Relaxed structures: Zr3Fe2Ir

In Zr3Fe2Ir, one Ir atom in 4 was replaced by Cu or Ag. All runs used one cell of 24 atoms, in which the atoms and the lattice relaxed.

Zr3Fe2Ir (P4/mmm), spin-polarized, relaxed in PBEsol:
{"group": "P4/mmm", "cell": {"a": 3.183, "c": 9.538}, "sites": [["Fe", "2h", 0.5, 0.5, 0.166], ["Ir", "1d", 0.5, 0.5, 0.5], ["Zr", "1a", 0, 0, 0], ["Zr", "2g", 0, 0, 0.3241]]}

Zr3Fe2Ir (P4/mmm), spin-polarized, relaxed in HSEsol (doubtful):
{"group": "P4/mmm", "cell": {"a": 3.211, "c": 9.947}, "sites": [["Fe", "2h", 0.5, 0.5, 0.1706], ["Ir", "1d", 0.5, 0.5, 0.5], ["Zr", "1a", 0, 0, 0], ["Zr", "2g", 0, 0, 0.3307]]}

Cu substituting for Ir in Zr3Fe2Ir (P4/mmm), 1 in 4, spin-polarized, relaxed in PBEsol:
{"group": "I4/mmm", "cell": {"a": 6.344, "c": 19.109}, "sites": [["Cu", "2b", 0, 0, 0.5], ["Fe", "4e", 0, 0, 0.1664], ["Fe", "4e", 0, 0, 0.3314], ["Fe", "8g", 0, 0.5, 0.1676], ["Ir", "2a", 0, 0, 0], ["Ir", "4c", 0, 0.5, 0], ["Zr", "8f", 0.25, 0.25, 0.25], ["Zr", "16m", 0.2485, 0.2485, 0.412]]}

Cu substituting for Ir in Zr3Fe2Ir (P4/mmm), 1 in 4, spin-polarized, relaxed in HSEsol (doubtful):
{"group": "I4/mmm", "cell": {"a": 6.425, "c": 19.92}, "sites": [["Cu", "2b", 0, 0, 0.5], ["Fe", "4e", 0, 0, 0.1651], ["Fe", "4e", 0, 0, 0.3357], ["Fe", "8g", 0, 0.5, 0.1643], ["Ir", "2a", 0, 0, 0], ["Ir", "4c", 0, 0.5, 0], ["Zr", "8f", 0.25, 0.25, 0.25], ["Zr", "16m", 0.2492, 0.2492, 0.4163]]}

Ag substituting for Ir in Zr3Fe2Ir (P4/mmm), 1 in 4, spin-polarized, relaxed in PBEsol:
{"group": "I4/mmm", "cell": {"a": 6.354, "c": 19.292}, "sites": [["Ag", "2b", 0, 0, 0.5], ["Fe", "4e", 0, 0, 0.1674], ["Fe", "4e", 0, 0, 0.3312], ["Fe", "8g", 0, 0.5, 0.1678], ["Ir", "2a", 0, 0, 0], ["Ir", "4c", 0, 0.5, 0], ["Zr", "8f", 0.25, 0.25, 0.25], ["Zr", "16m", 0.2483, 0.2483, 0.0896]]}

Ag substituting for Ir in Zr3Fe2Ir (P4/mmm), 1 in 4, spin-polarized, relaxed in HSE06 (doubtful):
{"group": "I4/mmm", "cell": {"a": 6.514, "c": 20.209}, "sites": [["Ag", "2b", 0, 0, 0.5], ["Fe", "4e", 0, 0, 0.1662], ["Fe", "4e", 0, 0, 0.3356], ["Fe", "8g", 0, 0.5, 0.1647], ["Ir", "2a", 0, 0, 0], ["Ir", "4c", 0, 0.5, 0], ["Zr", "8f", 0.25, 0.25, 0.25], ["Zr", "16m", 0.2469, 0.2469, 0.0847]]}
